Relaxed structures: Pnma Ca2SiO4(010) on C2/c Nb2O5(100)

1 cell of Ca2SiO4(010) on 2 of Nb2O5(100), with [001] along [010]; the film is strained by −0.8% and −4.0% in the plane and +2.3% along its normal. The learned potential PET-MAD placed the film on the substrate, for up to three pairs of terminations. DFT then relaxed up to 6 Å on each side of the interface, with the rest of the substrate held and the rest of the film rigid, and the same atoms of each slab alone.

The interface (24 Ca, 24 Nb, 108 O and 12 Si atoms), relaxed in r2SCAN+rVV10:
168
Lattice="4.868 0 0 0 11.0894 0 0 0 51.84" pbc="T T F"
O 4.728 2.349 6.568
O 0.142 5.122 6.572
O 4.728 7.894 6.568
O 0.142 10.666 6.572
Nb 3.782 0.767 7.37
O 2.331 2.125 7.354
Nb 1.077 3.539 7.369
O 2.537 4.896 7.351
Nb 3.782 6.312 7.37
O 2.331 7.67 7.354
Nb 1.077 9.084 7.369
O 2.537 10.441 7.351
O 4.353 0.87 9.161
O 0.513 3.641 9.161
O 4.353 6.415 9.161
O 0.513 9.186 9.161
O 2.152 0.005 10.497
O 2.714 2.777 10.497
O 2.152 5.55 10.497
O 2.714 8.322 10.497
Nb 3.685 1.32 10.898
Nb 1.184 4.093 10.898
Nb 3.685 6.865 10.898
Nb 1.184 9.637 10.898
O 0.352 2.2 11.704
O 4.516 4.972 11.704
O 0.352 7.744 11.704
O 4.516 10.517 11.704
O 2.786 1.142 12.796
O 2.082 3.915 12.796
O 2.786 6.687 12.796
O 2.082 9.459 12.796
Nb 1.259 2.033 13.611
Nb 3.609 4.805 13.611
Nb 1.259 7.578 13.611
Nb 3.609 10.35 13.611
O 0.276 0.571 13.993
O 4.592 3.344 13.993
O 0.276 6.116 13.993
O 4.592 8.888 13.993
O 1.948 2.5 15.333
O 2.92 5.272 15.333
O 1.948 8.045 15.333
O 2.92 10.817 15.333
O 4.592 1.657 16.672
O 0.276 4.429 16.672
O 4.592 7.201 16.672
O 0.276 9.974 16.672
Nb 3.609 0.195 17.054
Nb 1.259 2.967 17.054
Nb 3.609 5.739 17.054
Nb 1.259 8.512 17.054
O 2.082 1.086 17.87
O 2.786 3.858 17.87
O 2.082 6.63 17.87
O 2.786 9.403 17.87
O 0.343 8.351 18.948
O 4.524 0.023 18.977
O 0.336 2.799 18.972
O 4.509 5.554 18.957
Nb 1.197 6.471 19.689
Nb 1.195 0.919 19.751
Nb 3.697 3.7 19.825
Nb 3.733 9.247 19.879
O 2.68 2.238 20.173
O 2.152 5.015 20.176
O 2.691 7.791 20.203
O 2.169 10.56 20.18
O 0.38 7.012 21.343
O 0.42 1.344 21.506
O 4.321 4.04 21.57
O 4.353 9.649 21.589
O 2.666 5.727 22.988
Nb 1.219 7.011 23.003
O 2.594 0.169 23.108
O 2.392 2.812 23.064
Nb 1.035 1.454 23.242
O 2.759 8.217 23.27
Nb 3.649 4.154 23.4
Nb 3.71 9.873 23.509
O 0.259 5.548 23.782
O 0.279 11.02 24.068
O 4.847 2.734 24.232
O 0.408 8.194 24.235
Ca 3.78 6.796 25.024
O 2.749 4.514 25.302
O 3.229 9.672 25.458
O 3.017 1.129 26.499
O 0.304 5.196 26.593
Si 1.908 5.158 26.612
Ca 4.115 3.066 26.651
O 2.424 6.721 26.72
Si 3.645 10.743 26.696
Ca 1.41 8.809 26.774
O 0.353 10.74 26.869
O 2.535 4.365 27.895
O 2.909 10.048 27.999
Ca 1.567 0.849 28.258
Ca 4.001 6.177 28.366
O 0.076 2.602 28.761
O 0.521 8.047 28.751
O 0.125 0.308 30.044
O 2.805 7.273 30.042
Ca 3.9 9.416 30.044
O 2.729 1.764 30.073
Si 4.339 1.813 30.066
Ca 1.642 3.835 30.095
O 0.567 5.813 30.083
Si 1.193 7.341 30.068
O 0.101 2.553 31.383
O 0.578 8.097 31.384
Ca 1.556 0.731 31.783
Ca 3.99 6.274 31.785
O 2.534 4.451 32.186
O 3.011 9.997 32.184
O 2.999 1.159 33.509
Ca 4.072 3.147 33.51
O 0.294 5.242 33.51
Si 1.907 5.184 33.511
O 2.547 6.703 33.51
Ca 1.472 8.694 33.509
Si 3.639 10.729 33.51
O 0.384 10.791 33.508
O 2.534 4.455 34.838
O 3.013 9.998 34.836
Ca 1.556 0.73 35.236
Ca 3.99 6.275 35.236
O 0.101 2.553 35.633
O 0.58 8.097 35.634
O 0.112 0.303 36.96
O 2.729 1.764 36.96
Si 4.341 1.823 36.96
Ca 1.643 3.858 36.961
O 0.565 5.846 36.961
O 2.818 7.303 36.963
Si 1.206 7.365 36.961
Ca 3.906 9.401 36.961
O 0.101 2.553 38.286
O 0.578 8.097 38.287
Ca 1.556 0.731 38.685
Ca 3.99 6.274 38.687
O 2.534 4.451 39.089
O 3.011 9.997 39.087
O 3.002 1.208 40.374
Ca 4.07 3.186 40.373
O 0.314 5.231 40.41
Si 1.927 5.181 40.438
Ca 1.496 8.64 40.406
O 0.362 10.819 40.422
Si 3.619 10.766 40.385
O 2.618 6.665 40.471
O 2.92 10.07 41.681
O 2.475 4.361 41.757
Ca 1.524 0.855 42.06
Ca 4.104 6.116 42.314
O 0.629 7.961 42.41
O 4.832 2.651 42.634
Ca 4.009 9.255 43.459
O 4.811 0.244 43.661
O 2.967 7.362 43.69
Si 1.387 7.527 43.846
Si 4.25 1.776 43.899
Ca 1.479 3.9 43.888
O 2.626 1.691 43.974
O 0.77 6.028 44.133
O 1.139 8.915 44.77
Ca 1.371 0.206 45.274
O 0.133 2.244 45.25

The strained slab of Pnma Ca2SiO4(010) alone (24 Ca, 48 O and 12 Si atoms), relaxed in r2SCAN+rVV10:
84
Lattice="4.868 0 0 0 11.0894 0 0 0 33.6" pbc="T T F"
O 2.571 4.77 6.783
Ca 3.8 6.803 6.754
O 3.565 9.188 7.276
O 3.195 0.987 7.905
Ca 3.913 3.114 8.143
Si 1.816 5.237 8.136
O 0.193 5.33 8.056
Si 3.812 10.576 8.2
O 2.386 6.765 8.374
O 0.524 10.744 8.361
Ca 1.567 8.851 8.566
O 2.395 4.355 9.398
O 3.047 10.148 9.635
Ca 1.665 0.911 9.719
Ca 3.959 6.16 9.973
O 0.032 2.652 10.28
O 0.488 8.03 10.352
O 0.182 0.345 11.565
O 2.741 1.777 11.63
Si 4.355 1.829 11.6
O 2.797 7.28 11.613
Ca 3.93 9.46 11.632
Ca 1.63 3.826 11.669
O 0.562 5.803 11.662
Si 1.186 7.334 11.651
O 0.099 2.562 12.948
O 0.575 8.106 12.949
Ca 1.554 0.741 13.348
Ca 3.987 6.284 13.35
O 3.009 10.006 13.749
O 2.532 4.46 13.751
O 2.996 1.169 15.074
Ca 4.07 3.157 15.075
Si 1.904 5.193 15.076
O 0.291 5.251 15.075
O 2.544 6.712 15.075
Ca 1.47 8.703 15.074
Si 3.636 10.739 15.074
O 0.381 10.8 15.073
O 2.532 4.464 16.403
O 3.01 10.007 16.401
Ca 1.554 0.739 16.8
Ca 3.987 6.284 16.801
O 0.098 2.562 17.198
O 0.577 8.106 17.199
O 0.109 0.312 18.525
O 2.726 1.774 18.525
Si 4.339 1.832 18.525
Ca 1.64 3.868 18.526
O 0.562 5.855 18.526
O 2.815 7.312 18.528
Si 1.203 7.375 18.526
Ca 3.904 9.41 18.526
O 0.099 2.562 19.851
O 0.575 8.106 19.852
Ca 1.554 0.741 20.25
Ca 3.987 6.284 20.252
O 2.532 4.46 20.654
O 3.009 10.006 20.652
O 3 1.217 21.939
Ca 4.067 3.195 21.938
O 0.311 5.24 21.975
Si 1.924 5.191 22.003
O 2.615 6.674 22.036
Ca 1.493 8.65 21.971
O 0.359 10.828 21.987
Si 3.617 10.775 21.95
O 2.917 10.079 23.246
O 2.473 4.371 23.322
Ca 1.521 0.864 23.625
Ca 4.101 6.126 23.879
O 0.626 7.97 23.975
O 4.829 2.66 24.199
Ca 4.006 9.264 25.024
O 4.809 0.253 25.226
O 2.965 7.371 25.254
Si 1.385 7.536 25.411
O 2.624 1.701 25.539
Si 4.247 1.785 25.463
Ca 1.476 3.909 25.453
O 0.768 6.037 25.698
O 1.137 8.924 26.335
Ca 1.368 0.215 26.839
O 0.13 2.253 26.815
